Relaxed structures: I213 Hg3S2Cl2(100) on Pm-3m BaSnO3(100)

1 cell of Hg3S2Cl2(100) on 5 of BaSnO3(100), with [010] along [012]; the film is strained by +2.8% and +2.8% in the plane and −4.0% along its normal. The learned potential PET-MAD placed the film on the substrate, for up to three pairs of terminations. DFT then relaxed up to 6 Å on each side of the interface, with the rest of the substrate held and the rest of the film rigid, and the same atoms of each slab alone.

The interface (25 Ba, 20 Cl, 30 Hg, 75 O, 20 S and 25 Sn atoms), relaxed in r2SCAN+rVV10:
195
Lattice="4.1233 8.2465 0 -8.2465 4.1233 0 0 0 53.76" pbc="T T F"
Sn -2.063 2.06 6.597
O -0.001 2.059 6.579
O -6.182 4.122 6.579
O -2.059 4.122 6.579
Sn -6.187 6.184 6.597
O -4.124 6.182 6.579
Sn -2.063 6.184 6.597
O -0.001 6.182 6.579
Sn 2.06 6.184 6.597
O -6.182 8.245 6.579
O -2.059 8.245 6.579
O 2.064 8.245 6.579
O -4.124 10.306 6.579
Sn -2.063 10.307 6.597
O -0.001 10.306 6.579
O -2.062 2.061 8.623
Ba -4.125 4.12 8.57
Ba -0.002 4.12 8.57
O -6.185 6.184 8.623
O -2.062 6.184 8.623
O 2.062 6.184 8.623
Ba -4.125 8.243 8.57
Ba -0.002 8.243 8.57
Ba 4.122 8.243 8.57
O -2.062 10.307 8.623
O -4.123 2.061 10.68
Sn -2.061 2.06 10.685
O 0.001 2.061 10.68
O -6.183 4.122 10.68
O -2.059 4.122 10.68
Sn -6.184 6.183 10.685
O -4.123 6.184 10.68
Sn -2.061 6.183 10.685
O 0.001 6.184 10.68
Sn 2.062 6.183 10.685
O -6.183 8.245 10.68
O -2.059 8.245 10.68
O 2.064 8.245 10.68
O -4.122 10.308 10.68
Sn -2.061 10.306 10.685
Ba 0 0 12.74
O -2.062 2.062 12.74
Ba -4.123 4.123 12.74
Ba 0 4.123 12.74
O -6.185 6.185 12.74
O -2.062 6.185 12.74
O 2.062 6.185 12.74
Ba -4.123 8.246 12.74
Ba 0 8.246 12.74
O -2.062 10.308 12.74
O -4.123 2.062 14.802
Sn -2.062 2.062 14.802
O 0 2.062 14.802
O -6.185 4.123 14.802
O -2.062 4.123 14.802
O 2.062 4.123 14.802
Sn -6.185 6.185 14.802
O -4.123 6.185 14.802
Sn -2.062 6.185 14.802
O 0 6.185 14.802
Sn 2.062 6.185 14.802
O -2.062 8.247 14.802
O 2.062 8.246 14.802
O -4.123 10.308 14.802
Sn -2.062 10.308 14.802
Ba 0 0 16.863
O -2.062 2.062 16.863
Ba -4.123 4.123 16.863
Ba 0 4.123 16.863
O -6.185 6.185 16.863
O -2.062 6.185 16.863
O 2.062 6.185 16.863
Ba -4.123 8.246 16.863
Ba 0 8.246 16.863
O -2.062 10.308 16.863
O -4.123 2.062 18.925
Sn -2.062 2.062 18.925
O 0 2.062 18.925
O -6.185 4.123 18.925
O -2.062 4.123 18.925
O 2.062 4.123 18.925
Sn -6.185 6.185 18.925
O -4.123 6.185 18.925
Sn -2.062 6.185 18.925
O 0 6.185 18.925
Sn 2.062 6.185 18.925
O -2.062 8.247 18.925
O 2.062 8.246 18.925
O -4.123 10.308 18.925
Sn -2.062 10.308 18.925
O -2.061 2.062 20.972
Ba -4.119 4.128 20.982
Ba 0.003 4.123 20.965
O -6.127 6.226 20.981
O -2.049 6.186 20.993
O 2.049 6.185 20.993
Ba -4.123 8.247 20.976
Ba -0.002 8.248 20.965
Ba 4.119 8.243 20.983
O -2.119 10.269 20.98
O -0.016 2.076 22.902
O -6.183 4.124 22.93
O 0.018 10.296 22.903
Sn -2.061 2.063 23.027
Sn -6.191 6.169 23.037
Sn -2.054 10.326 23.036
O -2.067 4.178 23.098
O -4.097 6.185 23.145
Sn -2.054 6.201 23.068
O 0.001 6.186 23.145
Sn 2.055 6.171 23.068
O -2.081 8.229 23.058
O 2.068 8.194 23.097
O -6.164 8.267 23.061
O -4.148 10.311 23.143
O -2.059 2.063 25.013
Ba -0.026 3.96 24.995
O -6.345 6.119 25.015
Ba 0.028 8.413 24.995
O -1.902 10.373 25.013
Ba -4.167 4.099 25.133
Ba -8.207 4.155 25.135
Ba -4.12 8.251 25.056
O 2.055 6.084 25.288
O -2.052 6.289 25.287
Hg 2.004 5.825 27.362
Hg -1.994 6.555 27.361
Cl -4.837 6.251 27.65
Cl -3.394 10.262 27.651
Cl -1.184 3.995 27.792
Cl 1.215 8.396 27.784
Hg -6.172 4.13 29.366
S -0.101 0.969 29.49
S -3.994 3.172 29.488
Hg 0.677 3.246 29.723
S 1.987 5.256 29.709
S -1.963 7.134 29.705
Hg -0.645 9.14 29.715
Hg -4.109 8.261 29.847
Cl -5.237 6.14 31.75
Cl -2.978 10.372 31.75
Hg -0.222 0.56 31.865
Hg -3.874 3.583 31.864
Cl -1.023 3.95 31.927
Cl 1.051 8.441 31.924
Hg 0.02 6.196 33.483
S 2.222 5.219 33.756
S -2.187 7.165 33.757
Hg 1.454 2.908 33.988
Hg -1.419 9.476 33.989
S 0.07 0.908 34.223
S -4.167 3.237 34.223
Hg -2.045 2.078 34.494
Cl -0.877 4.228 36.07
Hg 2.294 5.604 36.146
Hg -2.265 6.785 36.147
Cl 0.914 8.166 36.069
Cl -5.132 6.37 36.22
Cl -3.079 10.143 36.22
Hg -6.165 4.135 37.791
S -0.126 0.981 38.065
S -3.963 3.158 38.065
Hg 0.643 3.292 38.297
Hg -0.608 9.093 38.296
S 2.018 5.299 38.531
S -1.992 7.092 38.531
Hg -4.107 8.263 38.802
Cl -5.271 6.104 40.377
Cl -2.939 10.413 40.378
Hg -0.204 0.6 40.455
Hg -3.891 3.542 40.454
Cl -1.018 3.958 40.528
Cl 1.053 8.431 40.528
Hg 0.02 6.196 42.099
S 2.222 5.219 42.373
S -2.187 7.165 42.373
Hg 1.454 2.908 42.604
Hg -1.419 9.476 42.605
S 0.07 0.908 42.839
S -4.167 3.237 42.839
Hg -2.047 2.076 43.132
Cl -0.851 4.266 44.725
Hg 2.216 5.681 44.747
Hg -2.175 6.701 44.746
Cl 0.883 8.114 44.713
Cl -5.053 6.463 44.901
Cl -3.16 10.046 44.894
Hg -6.17 4.132 46.792
S -0.059 0.988 46.909
Hg 0.801 3.15 46.885
S -4.03 3.155 46.872
Hg -0.764 9.239 46.873
Hg -4.107 8.251 47.083
S 2.021 5.237 47.159
S -1.983 7.151 47.158

The strained slab of I213 Hg3S2Cl2(100) alone (20 Cl, 30 Hg and 20 S atoms), relaxed in r2SCAN+rVV10:
70
Lattice="4.1233 8.2465 0 -8.2465 4.1233 0 0 0 33.6" pbc="T T F"
Cl -0.985 4.117 6.822
Cl 0.507 7.875 7.03
Cl -3.446 10.273 7.223
Cl -4.616 6.297 7.508
Hg 2.509 6.729 7.627
Hg -1.952 5.786 8.141
Hg -6.051 4.274 8.784
S -0.051 1.027 9.033
S -3.955 3.088 9.063
Hg 0.682 3.324 9.198
Hg -0.732 9.142 9.419
S 1.915 5.285 9.738
Hg -4.247 8.247 9.81
S -2.063 7.248 10.01
Hg -0.149 0.641 11.449
Cl -5.31 5.985 11.406
Cl -2.916 10.527 11.401
Hg -3.877 3.508 11.466
Cl -1.081 3.964 11.49
Cl 1.143 8.451 11.526
Hg 0.025 6.203 13.112
S 2.228 5.226 13.386
S -2.182 7.173 13.386
Hg -6.787 7.039 13.618
Hg -1.413 9.484 13.619
S 0.075 0.915 13.852
S -4.161 3.245 13.852
Hg -2.04 2.085 14.123
Cl -0.872 4.235 15.699
Cl 0.919 8.173 15.699
Hg 2.299 5.611 15.776
Cl -5.127 6.377 15.849
Hg -2.26 6.792 15.776
Cl -3.074 10.15 15.85
Hg -6.16 4.142 17.42
S -0.12 0.988 17.695
S -3.957 3.165 17.694
Hg 0.648 3.299 17.927
Hg -0.602 9.1 17.926
S 2.024 5.306 18.161
S -1.986 7.1 18.16
Hg -4.101 8.27 18.431
Cl -5.266 6.112 20.007
Cl -2.933 10.42 20.007
Hg -0.198 0.607 20.084
Hg -3.886 3.55 20.084
Cl -1.012 3.965 20.158
Cl 1.058 8.439 20.157
Hg 0.025 6.203 21.728
S 2.228 5.226 22.002
S -2.182 7.173 22.003
Hg -6.787 7.039 22.234
Hg -1.413 9.484 22.235
S 0.075 0.915 22.469
S -4.161 3.245 22.469
Hg -2.042 2.083 22.761
Cl 0.888 8.122 24.342
Cl -0.845 4.273 24.354
Hg 2.221 5.688 24.377
Hg -2.169 6.708 24.376
Cl -5.047 6.471 24.53
Cl -3.154 10.053 24.524
Hg -6.164 4.139 26.422
S -0.054 0.995 26.539
S -4.025 3.162 26.502
Hg 0.807 3.157 26.515
Hg -0.758 9.246 26.503
Hg -4.101 8.258 26.712
S 2.027 5.245 26.788
S -1.978 7.158 26.788

The interface (25 Ba, 20 Cl, 30 Hg, 75 O, 20 S and 25 Sn atoms), relaxed in r2SCAN+rVV10:
195
Lattice="4.1233 8.2465 0 -8.2465 4.1233 0 0 0 53.76" pbc="T T F"
O -2.065 2.06 6.546
O -6.188 6.183 6.546
O -2.065 6.183 6.546
O 2.059 6.183 6.546
O -2.065 10.307 6.546
Ba -8.245 4.122 6.671
Ba -4.122 4.122 6.671
Ba 0.001 4.122 6.671
Ba -4.122 8.245 6.671
Ba 0.001 8.245 6.671
Sn -2.063 2.059 8.585
O 0 2.06 8.607
O -6.184 4.122 8.607
O -2.061 4.122 8.607
Sn -6.186 6.183 8.585
O -4.123 6.183 8.607
Sn -2.063 6.183 8.585
O 0 6.183 8.607
Sn 2.061 6.183 8.585
O -6.184 8.245 8.607
O -2.061 8.245 8.607
O 2.062 8.245 8.607
O -4.123 10.307 8.607
Sn -2.063 10.306 8.585
O 0 10.307 8.607
O -2.063 2.062 10.656
Ba -4.126 4.12 10.685
Ba -0.003 4.12 10.685
O -6.186 6.185 10.656
O -2.063 6.185 10.656
O 2.061 6.185 10.656
Ba -4.126 8.244 10.685
Ba -0.002 8.244 10.685
Ba 4.121 8.244 10.685
O -2.063 10.309 10.656
O -4.123 2.062 12.719
Sn -2.062 2.062 12.719
O 0 2.062 12.719
O -6.185 4.123 12.719
O -2.062 4.123 12.719
O 2.062 4.123 12.719
Sn -6.185 6.185 12.719
O -4.123 6.185 12.719
Sn -2.062 6.185 12.719
O 0 6.185 12.719
Sn 2.062 6.185 12.719
O -2.062 8.247 12.719
O 2.062 8.246 12.719
O -4.123 10.308 12.719
Sn -2.062 10.308 12.719
Ba 0 0 14.781
O -2.062 2.062 14.781
Ba -4.123 4.123 14.781
Ba 0 4.123 14.781
O -6.185 6.185 14.781
O -2.062 6.185 14.781
O 2.062 6.185 14.781
Ba -4.123 8.246 14.781
Ba 0 8.246 14.781
O -2.062 10.308 14.781
O -4.123 2.062 16.843
Sn -2.062 2.062 16.843
O 0 2.062 16.843
O -6.185 4.123 16.843
O -2.062 4.123 16.843
O 2.062 4.123 16.843
Sn -6.185 6.185 16.843
O -4.123 6.185 16.843
Sn -2.062 6.185 16.843
O 0 6.185 16.843
Sn 2.062 6.185 16.843
O -2.062 8.247 16.843
O 2.062 8.246 16.843
O -4.123 10.308 16.843
Sn -2.062 10.308 16.843
Ba 0 0 18.904
O -2.062 2.062 18.904
Ba -4.123 4.123 18.904
Ba 0 4.123 18.904
O -6.185 6.185 18.904
O -2.062 6.185 18.904
O 2.062 6.185 18.904
Ba -4.123 8.246 18.904
Ba 0 8.246 18.904
O -2.062 10.308 18.904
O -4.114 2.068 20.939
O 2.057 4.115 20.945
Sn -2.061 10.309 20.937
Sn -2.061 2.065 20.971
O 0.004 2.063 20.99
O -6.181 4.136 20.955
O -2.054 4.128 20.959
Sn -6.179 6.185 20.97
O -4.12 6.181 20.954
Sn -2.063 6.186 20.969
O -0.005 6.188 20.974
Sn 2.059 6.177 20.967
O -2.067 8.237 20.954
O 2.064 8.245 20.977
O -4.131 10.303 20.952
O -2.036 10.312 22.931
Ba -0.022 0.013 23.03
O -2.082 2.099 23.047
Ba -4.103 4.107 23.027
Ba -0.011 4.122 23.049
O 2.034 6.123 23.031
Ba -4.125 8.246 23.016
Ba 0.027 8.241 23.037
O -6.1 6.23 23.066
O -2.12 6.156 23.068
O -4.08 10.291 24.826
O -6.164 4.098 24.865
O -2.05 8.282 24.86
Sn -2.052 10.314 24.934
O -0.031 10.323 24.904
O -0.074 2.154 25.037
O 2.069 8.216 25.02
Sn -2.129 2.022 25.123
Sn -6.247 6.107 25.105
Sn 2.149 6.185 25.085
Sn -2.024 6.271 25.116
O 1.89 4.072 25.195
O -1.934 4.22 25.175
O 0.08 6.084 25.169
O -4.137 6.349 25.487
Hg -0.026 4.163 26.708
Cl -2.495 2.433 27.547
Cl -6.679 5.64 27.551
Cl -1.531 6.996 27.583
Hg -4.288 7.092 27.64
Cl -5.087 9.608 27.569
S 0.009 3.95 29.222
Hg 0.049 9.14 29.357
S 2.209 8.115 29.544
S -2.119 10.159 29.458
Hg 1.339 5.866 29.719
Hg -5.397 4.155 29.789
Hg -2.039 5.036 29.821
S -4.14 6.183 30.004
Cl -3.186 2.859 31.728
Cl -0.903 7.153 31.744
Cl -7.207 4.81 31.923
Hg 2.304 8.517 31.89
Cl -5.138 9.268 31.864
Hg -2.29 9.702 31.852
Hg -6.167 7.048 33.494
S -0.127 3.894 33.768
S -3.965 6.071 33.767
Hg -4.733 3.76 33.999
Hg 0.641 6.205 34
S 2.017 8.213 34.234
S -1.993 10.006 34.234
Hg -4.109 11.176 34.505
Cl -7.064 5.08 36.081
Cl -5.273 9.018 36.08
Cl -3.072 3.098 36.231
Hg -0.205 3.514 36.158
Hg -3.893 6.456 36.157
Cl -1.019 6.871 36.231
Hg 0.018 9.11 37.802
S 2.22 8.133 38.076
S -2.189 10.079 38.076
Hg -5.544 4.144 38.309
Hg 1.452 5.822 38.307
S 0.068 3.821 38.542
S -4.168 6.151 38.542
Hg -2.047 4.992 38.813
Cl -3.211 2.833 40.388
Cl -0.879 7.142 40.389
Cl -7.204 4.81 40.539
Hg 2.292 8.518 40.465
Cl -5.134 9.283 40.539
Hg -2.267 9.698 40.466
Hg -6.167 7.048 42.11
S -0.127 3.894 42.384
S -3.965 6.071 42.384
Hg -4.733 3.76 42.615
Hg 0.641 6.205 42.617
S 2.017 8.213 42.85
S -1.993 10.006 42.85
Hg -4.111 11.174 43.143
Cl -7.037 5.118 44.736
Cl -5.304 8.966 44.724
Hg -0.115 3.429 44.757
Hg -3.971 6.533 44.758
Cl -2.993 3.192 44.912
Cl -1.1 6.775 44.905
Hg 0.014 9.107 46.803
Hg -5.386 4.002 46.896
Hg 1.296 5.967 46.884
S 2.153 8.13 46.883
S -2.123 10.086 46.92
Hg -2.047 4.98 47.094
S 0.077 3.88 47.169
S -4.165 6.089 47.17

The interface (25 Ba, 20 Cl, 30 Hg, 75 O, 20 S and 25 Sn atoms), relaxed in r2SCAN+rVV10:
195
Lattice="4.1233 8.2465 0 -8.2465 4.1233 0 0 0 56" pbc="T T F"
O -2.065 2.06 7.476
O -6.188 6.183 7.476
O -2.065 6.183 7.476
O 2.059 6.183 7.476
O -2.065 10.307 7.476
Ba -8.245 4.122 7.601
Ba -4.122 4.122 7.601
Ba 0.001 4.122 7.601
Ba -4.122 8.245 7.601
Ba 0.001 8.245 7.601
Sn -2.063 2.059 9.515
O 0 2.06 9.537
O -6.184 4.122 9.537
O -2.061 4.122 9.537
Sn -6.186 6.183 9.515
O -4.123 6.183 9.537
Sn -2.063 6.183 9.515
O 0 6.183 9.537
Sn 2.061 6.183 9.515
O -6.184 8.245 9.537
O -2.061 8.245 9.537
O 2.062 8.245 9.537
O -4.123 10.307 9.537
Sn -2.063 10.306 9.515
O 0 10.307 9.537
O -2.063 2.062 11.586
Ba -4.126 4.12 11.615
Ba -0.003 4.12 11.615
O -6.186 6.185 11.586
O -2.063 6.185 11.586
O 2.061 6.185 11.586
Ba -4.126 8.244 11.615
Ba -0.002 8.244 11.615
Ba 4.121 8.244 11.615
O -2.063 10.309 11.586
O -4.123 2.062 13.649
Sn -2.062 2.062 13.649
O 0 2.062 13.649
O -6.185 4.123 13.649
O -2.062 4.123 13.649
O 2.062 4.123 13.649
Sn -6.185 6.185 13.649
O -4.123 6.185 13.649
Sn -2.062 6.185 13.649
O 0 6.185 13.649
Sn 2.062 6.185 13.649
O -2.062 8.247 13.649
O 2.062 8.246 13.649
O -4.123 10.308 13.649
Sn -2.062 10.308 13.649
Ba 0 0 15.711
O -2.062 2.062 15.711
Ba -4.123 4.123 15.711
Ba 0 4.123 15.711
O -6.185 6.185 15.711
O -2.062 6.185 15.711
O 2.062 6.185 15.711
Ba -4.123 8.246 15.711
Ba 0 8.246 15.711
O -2.062 10.308 15.711
O -4.123 2.062 17.773
Sn -2.062 2.062 17.773
O 0 2.062 17.773
O -6.185 4.123 17.773
O -2.062 4.123 17.773
O 2.062 4.123 17.773
Sn -6.185 6.185 17.773
O -4.123 6.185 17.773
Sn -2.062 6.185 17.773
O 0 6.185 17.773
Sn 2.062 6.185 17.773
O -2.062 8.247 17.773
O 2.062 8.246 17.773
O -4.123 10.308 17.773
Sn -2.062 10.308 17.773
Ba 0 0 19.834
O -2.062 2.062 19.834
Ba -4.123 4.123 19.834
Ba 0 4.123 19.834
O -6.185 6.185 19.834
O -2.062 6.185 19.834
O 2.062 6.185 19.834
Ba -4.123 8.246 19.834
Ba 0 8.246 19.834
O -2.062 10.308 19.834
O -2.054 4.118 21.843
Sn -2.06 2.069 21.892
O 0.001 2.063 21.924
O -6.186 4.122 21.902
O 2.056 4.125 21.881
Sn -6.185 6.188 21.898
O -4.13 6.173 21.878
Sn -2.064 6.18 21.859
O 0.002 6.212 21.865
Sn 2.059 6.184 21.905
O -2.082 8.25 21.909
O 2.084 8.25 21.92
O -4.118 10.307 21.941
Sn -2.054 10.306 21.907
O 0.001 10.295 21.863
Ba -4.148 4.137 23.938
O -2.05 6.099 23.87
Ba 0.024 8.234 23.928
O -2.166 2.139 23.963
Ba 0.025 4.117 23.982
O 1.988 6.112 23.98
O -6.151 6.227 23.974
Ba -4.154 8.272 23.981
O -1.933 10.344 24.001
Ba -4.1 12.356 23.994
Sn -2.067 6.224 25.847
O -1.958 8.229 25.773
O 2.02 8.263 25.829
O -4.159 10.323 25.841
O 0.019 2.049 25.883
O -4.088 6.217 25.93
Sn -2 2.019 25.982
O -6.107 4.116 25.985
O -2.192 4.15 26.032
O -0.067 6.102 26.002
Sn -6.17 6.196 26.035
Sn 2.058 6.209 26.059
Sn -2.12 10.289 26.057
O 1.976 4.115 26.175
O -4.029 2.09 26.499
Hg -3.742 4.084 27.818
Hg -0.258 8.328 28.377
S -2.442 9.418 28.426
Hg 0.14 4.747 28.466
S 1.539 6.704 28.606
S -1.412 2.939 28.652
S -5.475 5.498 28.741
Hg -6.582 3.342 29.452
Cl -2.085 6.141 30.704
Cl -4.264 2.421 30.943
Hg -1.504 2.9 31.029
Cl -0.004 0.212 31.109
Cl 1.85 4.098 31.114
Hg -4.709 6.014 31.05
Hg 2.955 6.248 32.675
S 0.897 7.502 32.914
S -3.144 9.287 32.922
Hg -5.887 3.05 33.149
Hg -0.495 5.531 33.148
S -1.265 3.223 33.382
S -5.106 5.356 33.382
Hg 0.94 2.233 33.653
Cl 1.959 4.458 35.229
Cl 4.035 8.254 35.229
Hg 1.158 7.82 35.306
Hg -3.409 9.005 35.306
Cl -2.021 6.462 35.379
Cl -0.234 10.368 35.38
Hg -3.189 4.295 36.95
S -1.09 3.111 37.225
S -5.292 5.471 37.224
Hg -6.68 3.469 37.456
Hg 0.298 5.112 37.457
S 1.079 7.417 37.691
S -3.327 9.408 37.691
Hg -1.121 8.418 37.962
Cl -4.226 2.396 39.537
Cl -2.15 6.192 39.537
Hg -1.347 2.82 39.614
Hg -5.027 5.759 39.614
Cl 0.041 0.277 39.687
Cl 1.828 4.183 39.688
Hg 2.996 6.356 41.258
S 0.893 7.532 41.532
S -3.151 9.296 41.533
Hg -5.887 3.05 41.765
Hg -0.495 5.531 41.764
S -1.265 3.223 41.999
S -5.106 5.356 41.999
Hg 0.94 2.233 42.27
Cl 1.959 4.458 43.846
Cl 4.035 8.254 43.845
Hg 1.16 7.788 43.928
Hg -3.414 9.043 43.931
Cl -1.982 6.573 43.985
Cl -0.269 10.261 43.984
Hg -3.198 4.294 45.449
S -1.079 3.196 45.507
S -5.311 5.402 45.517
Hg -6.625 3.492 46.106
Hg 0.242 5.1 46.097
S 1.052 7.374 46.333
S -3.3 9.458 46.336
Hg -1.121 8.42 46.604
Hg -1.414 1.764 47.529
Hg -4.947 6.83 47.547
Cl -3.806 2.26 48.077
Cl -2.565 6.322 48.085
Cl 1.616 4.144 48.454
Cl -8.014 4.432 48.465

The strained slab of I213 Hg3S2Cl2(100) alone (20 Cl, 30 Hg and 20 S atoms), relaxed in r2SCAN+rVV10:
70
Lattice="4.1233 8.2465 0 -8.2465 4.1233 0 0 0 33.6" pbc="T T F"
S -1.055 3.201 6.866
Hg -3.178 4.292 6.941
S -5.301 5.385 6.865
Hg -6.5 3.295 7.155
Hg 0.144 5.29 7.163
S 1.027 7.438 7.216
S -3.261 9.394 7.199
Hg -1.117 8.416 7.314
Cl -4.106 2.491 9.153
Cl -2.254 6.097 9.155
Cl 0.069 0.325 9.327
Hg -1.24 2.749 9.276
Cl 1.82 4.135 9.331
Hg -5.117 5.833 9.275
Hg 3.003 6.356 10.893
S 0.9 7.519 11.181
S -3.141 9.316 11.181
Hg -5.879 3.054 11.418
Hg -0.487 5.534 11.417
S -1.258 3.227 11.652
S -5.098 5.359 11.652
Hg 0.948 2.237 11.923
Cl 1.967 4.461 13.499
Cl 4.043 8.257 13.498
Cl -2.013 6.466 13.649
Hg 1.165 7.824 13.575
Hg -3.401 9.008 13.576
Cl -0.226 10.372 13.649
Hg -3.181 4.298 15.22
S -1.082 3.114 15.494
S -5.284 5.474 15.494
Hg -6.672 3.473 15.725
Hg 0.306 5.116 15.727
S 1.087 7.42 15.96
S -3.319 9.412 15.96
Hg -1.114 8.422 16.231
Cl -4.218 2.4 17.807
Cl -2.142 6.195 17.806
Hg -1.339 2.823 17.884
Hg -5.019 5.762 17.884
Cl 0.049 0.281 17.957
Cl 1.835 4.187 17.957
Hg 3.004 6.36 19.528
S 0.901 7.535 19.802
S -3.143 9.299 19.802
Hg -5.879 3.054 20.035
Hg -0.487 5.534 20.034
S -1.258 3.227 20.268
S -5.098 5.359 20.268
Hg 0.948 2.237 20.539
Cl 1.967 4.461 22.115
Cl 4.043 8.257 22.114
Hg 1.167 7.791 22.198
Hg -3.406 9.047 22.2
Cl -1.975 6.576 22.254
Cl -0.261 10.264 22.253
Hg -3.19 4.297 23.718
S -1.072 3.199 23.777
S -5.304 5.406 23.786
Hg -6.617 3.496 24.376
Hg 0.25 5.103 24.367
S 1.06 7.377 24.603
S -3.292 9.462 24.606
Hg -1.114 8.424 24.873
Hg -1.406 1.767 25.799
Hg -4.94 6.833 25.817
Cl -3.798 2.264 26.347
Cl -2.558 6.326 26.354
Cl 1.624 4.147 26.724
Cl -8.006 4.435 26.735
